Relaxed structures: I4/mcm Ta2Ni(101) on P63/mmc VP(10-10)

4 cells of Ta2Ni(101) on 5 of VP(10-10), with [010] along [0001]; the film is strained by +0.5% and +0.1% in the plane and −0.1% along its normal. The learned potential PET-MAD placed the film on the substrate, for up to three pairs of terminations. DFT then relaxed up to 6 Å on each side of the interface, with the rest of the substrate held and the rest of the film rigid, and the same atoms of each slab alone.

The interface (28 Ni, 50 P, 56 Ta and 50 V atoms), relaxed in r2SCAN+rVV10:
184
Lattice="0 6.1953 0 -15.6864 0 0 0 0 40.32" pbc="T T F"
P -14.121 1.548 7.346
P -10.984 1.548 7.346
P -7.847 1.548 7.346
P -4.709 1.548 7.346
P -1.572 1.548 7.346
V -12.554 0.105 8.411
V -9.416 0.105 8.411
V -6.279 0.105 8.411
V -3.142 0.105 8.411
V -0.005 0.105 8.411
V -12.553 2.99 8.412
V -9.415 2.99 8.412
V -6.278 2.99 8.412
V -3.141 2.99 8.412
V -0.004 2.99 8.412
P -14.12 4.646 9.093
P -10.982 4.646 9.093
P -7.845 4.646 9.093
P -4.708 4.646 9.093
P -1.571 4.646 9.093
P -12.549 1.548 10.176
P -9.412 1.548 10.176
P -6.274 1.548 10.176
P -3.137 1.548 10.176
P 0 1.548 10.176
V -14.119 3.119 11.009
V -10.982 3.119 11.009
V -7.845 3.119 11.009
V -4.707 3.119 11.009
V -1.57 3.119 11.009
V -14.12 6.171 11.009
V -10.982 6.171 11.009
V -7.845 6.171 11.009
V -4.708 6.171 11.009
V -1.571 6.171 11.009
P -12.55 4.646 11.911
P -9.412 4.646 11.911
P -6.275 4.646 11.911
P -3.138 4.646 11.911
P -0.001 4.646 11.911
P -14.118 1.549 12.804
P -10.98 1.549 12.804
P -7.843 1.549 12.804
P -4.706 1.549 12.804
P -1.569 1.549 12.804
V -12.549 0 13.71
V -9.412 0 13.71
V -6.274 0 13.71
V -3.137 0 13.71
V 0 0 13.71
V -12.549 3.098 13.71
V -9.412 3.098 13.71
V -6.274 3.098 13.71
V -3.137 3.098 13.71
V 0 3.098 13.71
P -14.118 4.646 14.616
P -10.98 4.646 14.616
P -7.843 4.646 14.616
P -4.706 4.646 14.616
P -1.569 4.646 14.616
P -15.675 1.549 15.53
P -12.551 1.546 15.53
P -9.418 1.534 15.507
P -6.275 1.554 15.502
P -3.141 1.562 15.525
V -4.724 0.018 16.42
V -1.566 0.025 16.422
V -14.117 3.087 16.445
V -10.971 3.082 16.421
V -7.835 3.088 16.38
V -4.725 3.095 16.42
V -1.555 3.107 16.433
V -14.101 6.192 16.449
V -7.846 6.19 16.38
V -10.984 6.189 16.456
P -6.282 4.633 17.287
P -9.407 4.651 17.287
P -3.14 4.679 17.253
P 0 4.686 17.331
P -12.551 4.594 17.362
P -7.817 1.521 18.169
P -14.104 1.474 18.313
P -4.803 1.51 18.295
P -10.935 1.586 18.273
P -1.569 1.63 18.294
V -3.081 0.023 18.988
V -9.112 3.15 19.001
V -3.326 3.177 19.017
V -15.665 3.186 19.075
V -6.485 6.117 19.06
V -0.03 0.006 19.196
V -12.73 3.042 19.203
V -6.234 3.174 19.158
V -12.355 6.086 19.151
V -9.429 6.095 19.181
P -4.727 4.844 20.016
P -10.882 4.333 20.051
P -1.577 4.723 20.13
P -7.805 4.63 20.431
P -14.253 4.621 20.459
Ta -10.569 1.945 20.755
Ta -4.949 0.977 20.94
Ta -1.868 2.25 20.898
Ta -13.322 0.679 21.346
Ni -7.163 2.629 21.348
Ni -14.918 2.569 21.386
Ni -3.051 5.585 21.51
Ni -10.935 5.781 21.571
Ta -0.585 0.185 21.942
Ta -8.398 0.47 21.862
Ta -12.436 3.562 22.004
Ta -4.582 3.461 22.06
Ta -7.042 4.567 23.07
Ta -14.819 4.519 23.163
Ta -3.108 1.404 23.258
Ta -10.979 1.464 23.347
Ni -0.708 2.421 23.344
Ni -8.588 2.482 23.367
Ni -4.642 5.577 23.378
Ni -12.455 5.617 23.483
Ta -6.152 1.498 23.658
Ta -2.217 4.462 23.729
Ta -10.032 4.572 23.705
Ta -14.022 1.515 23.846
Ta -8.492 0.34 24.948
Ta -0.695 0.298 24.99
Ta -4.622 3.443 24.993
Ta -12.429 3.487 25.013
Ni -6.124 5.56 25.298
Ni -2.171 2.429 25.352
Ni -10.001 2.484 25.376
Ni -13.96 5.552 25.354
Ta -3.73 0.303 25.72
Ta -15.488 3.421 25.701
Ta -7.628 3.439 25.667
Ta -11.552 0.312 25.759
Ta -13.916 1.461 26.897
Ta -6.073 1.461 26.897
Ta -9.995 4.559 26.897
Ta -2.152 4.559 26.897
Ni -11.508 2.445 27.24
Ni -3.664 2.445 27.24
Ni -15.429 5.543 27.24
Ni -7.586 5.543 27.24
Ta -9.107 1.459 27.589
Ta -1.264 1.459 27.589
Ta -13.029 4.556 27.589
Ta -5.186 4.556 27.589
Ta -11.493 0.337 28.769
Ta -3.65 0.337 28.769
Ta -15.415 3.435 28.769
Ta -7.572 3.435 28.769
Ni -13.014 2.448 29.131
Ni -5.171 2.448 29.131
Ni -9.093 5.546 29.131
Ni -1.249 5.546 29.131
Ta -14.522 0.314 29.467
Ta -6.679 0.314 29.467
Ta -10.601 3.412 29.467
Ta -2.758 3.412 29.467
Ta -9.045 1.461 30.684
Ta -1.202 1.461 30.684
Ta -12.967 4.559 30.684
Ta -5.124 4.559 30.684
Ni -14.528 2.439 30.996
Ni -6.685 2.439 30.996
Ni -10.606 5.537 30.996
Ni -2.763 5.537 30.996
Ta -12.132 1.456 31.357
Ta -4.289 1.456 31.357
Ta -8.21 4.553 31.357
Ta -0.367 4.553 31.357
Ta -14.51 0.299 32.438
Ta -6.667 0.299 32.438
Ta -10.588 3.397 32.438
Ta -2.745 3.397 32.438
Ni -8.223 2.367 32.913
Ni -0.38 2.367 32.913
Ni -12.144 5.464 32.913
Ni -4.301 5.464 32.913
Ta -9.819 0.364 33.05
Ta -1.976 0.364 33.05
Ta -13.741 3.461 33.05
Ta -5.897 3.461 33.05

The strained slab of I4/mcm Ta2Ni(101) alone (28 Ni and 56 Ta atoms), relaxed in r2SCAN+rVV10:
84
Lattice="0 6.1953 0 -15.6864 0 0 0 0 25.6" pbc="T T F"
Ta -13.311 0.32 6.955
Ta -5.468 0.32 6.955
Ta -9.389 3.42 6.955
Ta -1.547 3.417 6.955
Ni -14.91 2.373 7.077
Ni -7.067 2.372 7.077
Ni -10.989 5.47 7.077
Ni -3.146 5.47 7.077
Ta -8.624 0.307 7.561
Ta -0.781 0.307 7.561
Ta -12.546 3.405 7.561
Ta -4.703 3.405 7.561
Ta -11.011 1.473 8.663
Ta -3.168 1.472 8.663
Ta -14.933 4.57 8.663
Ta -7.089 4.57 8.663
Ni -8.592 2.44 9.011
Ni -0.749 2.44 9.012
Ni -12.514 5.538 9.011
Ni -4.67 5.538 9.012
Ta -14.047 1.468 9.341
Ta -6.204 1.468 9.341
Ta -10.126 4.566 9.341
Ta -2.283 4.565 9.341
Ta -8.573 0.332 10.556
Ta -0.73 0.332 10.556
Ta -12.495 3.43 10.556
Ta -4.651 3.43 10.556
Ni -10.082 2.453 10.903
Ni -2.239 2.453 10.903
Ni -14.004 5.551 10.903
Ni -6.161 5.551 10.903
Ta -11.613 0.352 11.252
Ta -3.77 0.352 11.252
Ta -15.534 3.45 11.252
Ta -7.691 3.45 11.252
Ta -13.982 1.472 12.457
Ta -6.138 1.472 12.457
Ta -10.06 4.569 12.457
Ta -2.217 4.569 12.457
Ni -11.573 2.456 12.8
Ni -3.73 2.456 12.8
Ni -15.494 5.553 12.8
Ni -7.651 5.553 12.8
Ta -9.172 1.469 13.149
Ta -1.329 1.469 13.149
Ta -13.094 4.567 13.149
Ta -5.251 4.567 13.149
Ta -11.558 0.347 14.329
Ta -3.715 0.347 14.329
Ta -15.48 3.445 14.329
Ta -7.637 3.445 14.329
Ni -13.079 2.459 14.691
Ni -5.236 2.459 14.691
Ni -9.158 5.556 14.691
Ni -1.315 5.556 14.691
Ta -14.588 0.324 15.027
Ta -6.744 0.324 15.027
Ta -10.666 3.422 15.027
Ta -2.823 3.422 15.027
Ta -9.11 1.472 16.245
Ta -1.267 1.472 16.245
Ta -13.032 4.569 16.245
Ta -5.189 4.569 16.245
Ni -14.593 2.45 16.556
Ni -6.75 2.45 16.556
Ni -10.671 5.547 16.556
Ni -2.828 5.547 16.556
Ta -12.197 1.466 16.917
Ta -4.354 1.466 16.917
Ta -8.275 4.564 16.917
Ta -0.432 4.564 16.917
Ta -14.575 0.31 17.998
Ta -6.732 0.31 17.998
Ta -10.653 3.408 17.998
Ta -2.81 3.408 17.998
Ni -8.288 2.377 18.473
Ni -0.445 2.377 18.473
Ni -12.21 5.475 18.473
Ni -4.366 5.475 18.473
Ta -9.884 0.374 18.61
Ta -2.041 0.374 18.61
Ta -13.806 3.472 18.61
Ta -5.962 3.472 18.61

The interface (28 Ni, 50 P, 56 Ta and 50 V atoms), relaxed in r2SCAN+rVV10:
184
Lattice="0 6.1953 0 -15.6864 0 0 0 0 40.32" pbc="T T F"
P -14.121 1.548 7.084
P -10.984 1.548 7.084
P -7.847 1.548 7.084
P -4.709 1.548 7.084
P -1.572 1.548 7.084
V -12.554 0.105 8.15
V -9.416 0.105 8.15
V -6.279 0.105 8.15
V -3.142 0.105 8.15
V -0.005 0.105 8.15
V -12.553 2.99 8.151
V -9.415 2.99 8.151
V -6.278 2.99 8.151
V -3.141 2.99 8.151
V -0.004 2.99 8.151
P -14.12 4.646 8.832
P -10.982 4.646 8.832
P -7.845 4.646 8.832
P -4.708 4.646 8.832
P -1.571 4.646 8.832
P -12.549 1.548 9.915
P -9.412 1.548 9.915
P -6.274 1.548 9.915
P -3.137 1.548 9.915
P 0 1.548 9.915
V -14.119 3.119 10.748
V -10.982 3.119 10.748
V -7.845 3.119 10.748
V -4.707 3.119 10.748
V -1.57 3.119 10.748
V -14.12 6.171 10.747
V -10.982 6.171 10.747
V -7.845 6.171 10.747
V -4.708 6.171 10.747
V -1.571 6.171 10.747
P -12.55 4.646 11.65
P -9.412 4.646 11.65
P -6.275 4.646 11.65
P -3.138 4.646 11.65
P -0.001 4.646 11.65
P -14.118 1.549 12.543
P -10.98 1.549 12.543
P -7.843 1.549 12.543
P -4.706 1.549 12.543
P -1.569 1.549 12.543
V -12.549 0 13.449
V -9.412 0 13.449
V -6.274 0 13.449
V -3.137 0 13.449
V 0 0 13.449
V -12.549 3.098 13.449
V -9.412 3.098 13.449
V -6.274 3.098 13.449
V -3.137 3.098 13.449
V 0 3.098 13.449
P -14.118 4.646 14.354
P -10.98 4.646 14.354
P -7.843 4.646 14.354
P -4.706 4.646 14.354
P -1.569 4.646 14.354
P -6.282 1.55 15.24
P -3.115 1.548 15.249
P -15.662 1.538 15.265
P -12.555 1.542 15.271
P -9.437 1.546 15.26
V -7.861 0.008 16.148
V -4.703 0.006 16.136
V -7.849 3.099 16.143
V -4.704 3.101 16.117
V -14.109 3.086 16.188
V -11 3.083 16.198
V -1.544 3.081 16.169
V -14.099 6.184 16.194
V -11.005 6.186 16.202
V -1.551 6.184 16.176
P -9.414 4.6 17.048
P -6.264 4.674 17.031
P -3.135 4.652 17.036
P -15.68 4.638 17.097
P -12.543 4.599 17.152
P -7.818 1.557 17.928
P -4.71 1.581 17.891
P -1.582 1.502 17.968
P -11 1.56 18.049
P -14.111 1.523 18.066
V -3.126 3.113 18.739
V -9.377 6.145 18.74
V -6.163 0.002 18.813
V -15.657 3.078 18.842
V -6.398 3.222 18.822
V -3.211 6.144 18.849
V -9.417 3.1 18.936
V -12.567 6.154 18.881
V -0.053 6.151 18.9
V -12.527 3.107 19.101
P -14.201 4.716 19.934
P -10.8 4.668 19.935
P -4.602 4.506 20.043
P -1.609 4.232 20.118
P -7.693 4.99 20.105
Ta -4.954 1.884 20.348
Ta -8.15 1.368 20.435
Ta -1.605 1.502 20.522
Ta -11.056 1.161 20.646
Ta -12.438 5.195 21.631
Ni -9.367 5.433 21.602
Ta -15.374 3.281 21.696
Ta -3.788 6.174 21.797
Ni -13.013 2.209 21.89
Ta -7.304 3.319 21.862
Ni -1.372 5.38 21.934
Ta -2.905 3.257 22.206
Ta -6.702 0.095 22.331
Ta -14.79 0.168 22.273
Ta -10.542 3.216 22.359
Ni -5.126 2.246 22.617
Ta -9.164 1.143 23.504
Ta -1.391 1.268 23.547
Ta -5.332 4.416 23.697
Ta -13.23 4.19 23.81
Ni -10.748 5.247 23.823
Ni -14.639 2.11 23.877
Ni -2.838 5.243 23.92
Ta -12.191 1.106 24.004
Ni -6.845 2.147 24.067
Ta -8.384 4.307 24.223
Ta -0.483 4.302 24.242
Ta -4.356 1.053 24.477
Ta -10.716 3.107 25.42
Ta -6.848 0.044 25.508
Ta -14.62 0.081 25.463
Ta -2.834 3.129 25.46
Ni -8.345 2.169 25.836
Ni -0.443 2.163 25.804
Ni -12.191 5.284 25.814
Ni -4.362 5.207 25.873
Ta -9.809 0.041 26.177
Ta -1.966 0.041 26.177
Ta -13.731 3.138 26.177
Ta -5.888 3.138 26.177
Ta -12.188 1.167 27.385
Ta -4.345 1.167 27.385
Ta -8.266 4.265 27.385
Ta -0.423 4.265 27.385
Ni -9.779 2.151 27.728
Ni -1.936 2.151 27.728
Ni -13.701 5.248 27.728
Ni -5.858 5.248 27.728
Ta -15.222 1.164 28.077
Ta -7.379 1.164 28.077
Ta -11.3 4.262 28.077
Ta -3.457 4.262 28.077
Ta -9.756 0.029 29.254
Ta -1.912 0.029 29.254
Ta -13.677 3.126 29.254
Ta -5.834 3.126 29.254
Ni -11.292 2.157 29.62
Ni -3.449 2.157 29.62
Ni -15.213 5.255 29.62
Ni -7.37 5.255 29.62
Ta -12.809 0.035 29.942
Ta -4.966 0.035 29.942
Ta -8.888 3.132 29.942
Ta -1.044 3.132 29.942
Ta -15.242 1.123 31.265
Ta -7.399 1.123 31.265
Ta -11.321 4.221 31.265
Ta -3.477 4.221 31.265
Ni -12.788 2.15 31.526
Ni -4.944 2.15 31.526
Ni -8.866 5.248 31.526
Ni -1.023 5.248 31.526
Ta -10.383 1.135 31.76
Ta -2.54 1.135 31.76
Ta -14.305 4.232 31.76
Ta -6.461 4.232 31.76
Ta -12.837 0.088 32.803
Ta -4.994 0.088 32.803
Ta -8.916 3.185 32.803
Ta -1.073 3.185 32.803
Ni -14.451 2.254 33.302
Ni -6.608 2.254 33.302
Ni -10.53 5.352 33.302
Ni -2.686 5.352 33.302

The strained slab of I4/mcm Ta2Ni(101) alone (28 Ni and 56 Ta atoms), relaxed in r2SCAN+rVV10:
84
Lattice="0 6.1953 0 -15.6864 0 0 0 0 25.6" pbc="T T F"
Ta -9.278 1.059 6.565
Ta -1.435 1.059 6.565
Ta -13.2 4.156 6.565
Ta -5.357 4.156 6.565
Ta -11.71 0.019 7.522
Ta -3.867 0.019 7.522
Ta -15.631 3.116 7.522
Ta -7.788 3.116 7.522
Ni -13.198 2.058 7.736
Ni -5.355 2.058 7.736
Ni -9.276 5.155 7.736
Ni -1.433 5.155 7.736
Ta -10.776 3.069 7.987
Ta -2.933 3.069 7.987
Ta -14.697 6.167 7.987
Ta -6.854 6.167 7.987
Ta -9.237 1.094 9.32
Ta -1.394 1.094 9.32
Ta -13.159 4.192 9.32
Ta -5.316 4.192 9.32
Ni -14.681 2.057 9.642
Ni -6.838 2.057 9.642
Ni -10.76 5.154 9.642
Ni -2.917 5.154 9.642
Ta -12.305 1.081 10.035
Ta -4.462 1.081 10.035
Ta -8.384 4.179 10.035
Ta -0.541 4.179 10.035
Ta -10.749 3.058 11.197
Ta -2.906 3.058 11.197
Ta -14.671 6.156 11.197
Ta -6.827 6.156 11.197
Ni -8.328 2.061 11.553
Ni -0.485 2.061 11.553
Ni -12.25 5.159 11.553
Ni -4.407 5.159 11.553
Ta -13.77 3.048 11.902
Ta -5.926 3.048 11.902
Ta -9.848 6.146 11.902
Ta -2.005 6.146 11.902
Ta -12.226 1.077 13.109
Ta -4.383 1.077 13.109
Ta -8.305 4.175 13.109
Ta -0.462 4.175 13.109
Ni -9.818 2.061 13.453
Ni -1.975 2.061 13.453
Ni -13.739 5.159 13.453
Ni -5.896 5.159 13.453
Ta -15.261 1.074 13.802
Ta -7.417 1.074 13.802
Ta -11.339 4.172 13.802
Ta -3.496 4.172 13.802
Ta -13.716 3.036 14.978
Ta -5.872 3.036 14.978
Ta -9.794 6.134 14.978
Ta -1.951 6.134 14.978
Ni -11.33 2.067 15.345
Ni -3.487 2.067 15.345
Ni -15.252 5.165 15.345
Ni -7.409 5.165 15.345
Ta -8.926 3.043 15.667
Ta -1.083 3.043 15.667
Ta -12.848 6.14 15.667
Ta -5.005 6.14 15.667
Ta -15.281 1.033 16.989
Ta -7.438 1.033 16.989
Ta -11.359 4.131 16.989
Ta -3.516 4.131 16.989
Ni -12.826 2.06 17.251
Ni -4.983 2.06 17.251
Ni -8.905 5.158 17.251
Ni -1.061 5.158 17.251
Ta -10.421 1.045 17.485
Ta -2.578 1.045 17.485
Ta -14.343 4.143 17.485
Ta -6.5 4.143 17.485
Ta -8.954 3.095 18.528
Ta -1.111 3.095 18.528
Ta -12.876 6.193 18.528
Ta -5.033 6.193 18.528
Ni -14.49 2.164 19.026
Ni -6.646 2.164 19.026
Ni -10.568 5.262 19.026
Ni -2.725 5.262 19.026

The interface (28 Ni, 50 P, 56 Ta and 50 V atoms), relaxed in r2SCAN+rVV10:
184
Lattice="0 6.1953 0 -15.6864 0 0 0 0 40.32" pbc="T T F"
P -14.121 1.548 7.259
P -10.984 1.548 7.259
P -7.847 1.548 7.259
P -4.709 1.548 7.259
P -1.572 1.548 7.259
V -12.554 0.105 8.325
V -9.416 0.105 8.325
V -6.279 0.105 8.325
V -3.142 0.105 8.325
V -0.005 0.105 8.325
V -12.553 2.99 8.326
V -9.415 2.99 8.326
V -6.278 2.99 8.326
V -3.141 2.99 8.326
V -0.004 2.99 8.326
P -14.12 4.646 9.006
P -10.982 4.646 9.006
P -7.845 4.646 9.006
P -4.708 4.646 9.006
P -1.571 4.646 9.006
P -12.549 1.548 10.09
P -9.412 1.548 10.09
P -6.274 1.548 10.09
P -3.137 1.548 10.09
P 0 1.548 10.09
V -14.119 3.119 10.923
V -10.982 3.119 10.923
V -7.845 3.119 10.923
V -4.707 3.119 10.923
V -1.57 3.119 10.923
V -14.12 6.171 10.922
V -10.982 6.171 10.922
V -7.845 6.171 10.922
V -4.708 6.171 10.922
V -1.571 6.171 10.922
P -12.55 4.646 11.825
P -9.412 4.646 11.825
P -6.275 4.646 11.825
P -3.138 4.646 11.825
P -0.001 4.646 11.825
P -14.118 1.549 12.718
P -10.98 1.549 12.718
P -7.843 1.549 12.718
P -4.706 1.549 12.718
P -1.569 1.549 12.718
V -12.549 0 13.623
V -9.412 0 13.623
V -6.274 0 13.623
V -3.137 0 13.623
V 0 0 13.623
V -12.549 3.098 13.623
V -9.412 3.098 13.623
V -6.274 3.098 13.623
V -3.137 3.098 13.623
V 0 3.098 13.623
P -14.118 4.646 14.529
P -10.98 4.646 14.529
P -7.843 4.646 14.529
P -4.706 4.646 14.529
P -1.569 4.646 14.529
P -12.599 1.55 15.391
P -3.117 1.547 15.417
P -0.031 1.545 15.404
P -9.38 1.542 15.451
P -6.257 1.552 15.467
V -14.157 0.003 16.294
V -11.036 0.033 16.302
V -1.583 0.006 16.334
V -14.155 3.086 16.271
V -11.026 3.065 16.298
V -1.585 3.088 16.333
V -4.649 0.035 16.385
V -7.809 3.139 16.435
V -4.651 3.072 16.378
V -7.812 6.16 16.478
P -9.605 4.684 17.128
P -12.589 4.633 17.169
P -0.024 4.595 17.184
P -3.112 4.647 17.299
P -6.042 4.654 17.254
P -11.068 1.546 18.126
P -14.21 1.577 18.095
P -4.624 1.575 18.241
P -1.574 1.558 18.162
P -7.785 1.517 18.289
P -7.85 4.706 18.51
V -9.436 3.033 18.745
V -12.675 0.026 18.851
V -12.616 3.086 18.929
V -15.685 6.123 18.886
V -9.537 0.015 19.075
V -6.165 0.06 19.149
V -6.202 3.116 19.114
V -3.076 3.141 19.123
V -0.018 3.128 19.053
V -3.054 6.189 19.087
P -14.027 4.566 19.799
P -1.652 4.637 20.125
Ni -14.17 1.339 20.427
Ni -1.321 1.485 20.464
P -4.855 4.646 20.487
Ni -8.296 1.906 20.58
Ni -10.035 4.016 20.636
P -11.55 5.457 20.647
Ta -4.261 1.601 20.841
Ta -11.313 1.794 20.799
Ta -7.634 4.858 20.964
Ta -15.476 5.469 21.417
Ta -13.821 3.18 22.026
Ta -6.191 2.91 22.18
Ta -2.337 6.195 22.184
Ta -9.809 0.003 22.253
Ni -3.765 3.896 22.3
Ni -15.469 1.32 22.539
Ta -1.427 3.124 22.472
Ni -11.511 4.056 22.459
Ni -7.5 0.825 22.564
Ta -13.008 0.041 22.725
Ta -5.252 6.01 22.733
Ta -9.098 2.976 22.793
Ta -11.518 1.941 23.99
Ta -3.709 1.884 23.998
Ta -7.589 4.946 24.062
Ta -15.447 5.034 24.058
Ni -1.299 0.977 24.32
Ni -5.175 3.989 24.337
Ni -13.032 4.066 24.329
Ni -9.076 0.944 24.416
Ta -14.508 1.95 24.715
Ta -10.624 5.001 24.725
Ta -2.806 4.976 24.655
Ta -6.68 1.885 24.785
Ta -9.076 3.036 25.916
Ta -1.243 3.04 25.87
Ta -12.981 6.15 25.877
Ta -5.13 6.11 25.91
Ni -10.581 0.928 26.255
Ni -2.738 0.928 26.255
Ni -14.502 4.026 26.255
Ni -6.659 4.026 26.255
Ta -12.102 3.04 26.604
Ta -4.259 3.04 26.604
Ta -8.181 6.137 26.604
Ta -0.337 6.137 26.604
Ta -14.478 1.911 27.811
Ta -6.635 1.911 27.811
Ta -10.556 5.009 27.811
Ta -2.713 5.009 27.811
Ni -12.085 0.931 28.146
Ni -4.242 0.931 28.146
Ni -8.164 4.028 28.146
Ni -0.321 4.028 28.146
Ta -9.676 1.912 28.482
Ta -1.833 1.912 28.482
Ta -13.597 5.009 28.482
Ta -5.754 5.009 28.482
Ta -12.059 3.046 29.674
Ta -4.216 3.046 29.674
Ta -8.138 6.144 29.674
Ta -0.295 6.144 29.674
Ni -13.583 0.919 30.055
Ni -5.74 0.919 30.055
Ni -9.662 4.016 30.055
Ni -1.819 4.016 30.055
Ta -15.102 3.067 30.353
Ta -7.259 3.067 30.353
Ta -11.18 6.164 30.353
Ta -3.337 6.164 30.353
Ta -9.68 1.956 31.682
Ta -1.837 1.956 31.682
Ta -13.601 5.054 31.682
Ta -5.758 5.054 31.682
Ni -15.1 0.942 31.944
Ni -7.256 0.942 31.944
Ni -11.178 4.04 31.944
Ni -3.335 4.04 31.944
Ta -12.657 2.005 32.176
Ta -4.814 2.005 32.176
Ta -8.736 5.103 32.176
Ta -0.892 5.103 32.176
Ta -15.115 3.027 33.136
Ta -7.271 3.027 33.136
Ta -11.193 6.125 33.136
Ta -3.35 6.125 33.136

The strained slab of I4/mcm Ta2Ni(101) alone (28 Ni and 56 Ta atoms), relaxed in r2SCAN+rVV10:
84
Lattice="0 6.1953 0 -15.6864 0 0 0 0 25.6" pbc="T T F"
Ni -14.082 1.119 6.543
Ni -9.975 3.979 6.522
Ni -9.115 1.615 6.562
Ni -1.035 1.616 6.596
Ta -11.591 1.903 6.998
Ta -3.644 1.989 7.11
Ta -7.718 4.974 7.074
Ta -15.492 5.064 7.057
Ta -6.156 2.941 8.083
Ta -14.016 3.029 8.097
Ta -10.048 6.047 8.095
Ta -2.2 6.093 8.122
Ni -11.613 4.005 8.313
Ni -3.733 4.041 8.341
Ni -7.606 0.871 8.356
Ni -15.472 0.932 8.456
Ta -9.145 2.967 8.631
Ta -1.308 3.061 8.58
Ta -13.066 6.093 8.582
Ta -5.218 6.113 8.581
Ta -11.56 1.895 9.91
Ta -3.706 1.895 9.907
Ta -15.463 5.02 9.932
Ta -7.603 4.982 9.914
Ni -13.067 4.03 10.25
Ni -5.217 4.028 10.228
Ni -9.141 0.898 10.251
Ni -1.302 0.947 10.27
Ta -6.755 1.911 10.633
Ta -10.69 4.988 10.631
Ta -2.835 5.009 10.63
Ta -14.598 1.921 10.665
Ta -9.13 3.024 11.789
Ta -1.296 3.035 11.802
Ta -13.043 6.131 11.794
Ta -5.21 6.125 11.788
Ni -10.637 0.93 12.158
Ni -2.794 0.93 12.158
Ni -14.559 4.027 12.158
Ni -6.716 4.027 12.158
Ta -12.159 3.041 12.506
Ta -4.316 3.041 12.506
Ta -8.237 6.139 12.506
Ta -0.394 6.139 12.506
Ta -14.534 1.913 13.714
Ta -6.691 1.913 13.714
Ta -10.613 5.01 13.714
Ta -2.77 5.01 13.714
Ni -12.142 0.932 14.048
Ni -4.299 0.932 14.048
Ni -8.22 4.03 14.048
Ni -0.377 4.03 14.048
Ta -9.732 1.913 14.384
Ta -1.889 1.913 14.384
Ta -13.654 5.011 14.384
Ta -5.811 5.011 14.384
Ta -12.116 3.047 15.577
Ta -4.273 3.047 15.577
Ta -8.194 6.145 15.577
Ta -0.351 6.145 15.577
Ni -13.64 0.92 15.958
Ni -5.797 0.92 15.958
Ni -9.718 4.018 15.958
Ni -1.875 4.018 15.958
Ta -15.158 3.068 16.255
Ta -7.315 3.068 16.255
Ta -11.237 6.166 16.255
Ta -3.394 6.166 16.255
Ta -9.736 1.958 17.585
Ta -1.893 1.958 17.585
Ta -13.658 5.055 17.585
Ta -5.815 5.055 17.585
Ni -15.156 0.943 17.847
Ni -7.313 0.943 17.847
Ni -11.235 4.041 17.847
Ni -3.391 4.041 17.847
Ta -12.714 2.006 18.079
Ta -4.87 2.006 18.079
Ta -8.792 5.104 18.079
Ta -0.949 5.104 18.079
Ta -15.171 3.029 19.039
Ta -7.328 3.029 19.039
Ta -11.25 6.126 19.039
Ta -3.406 6.126 19.039
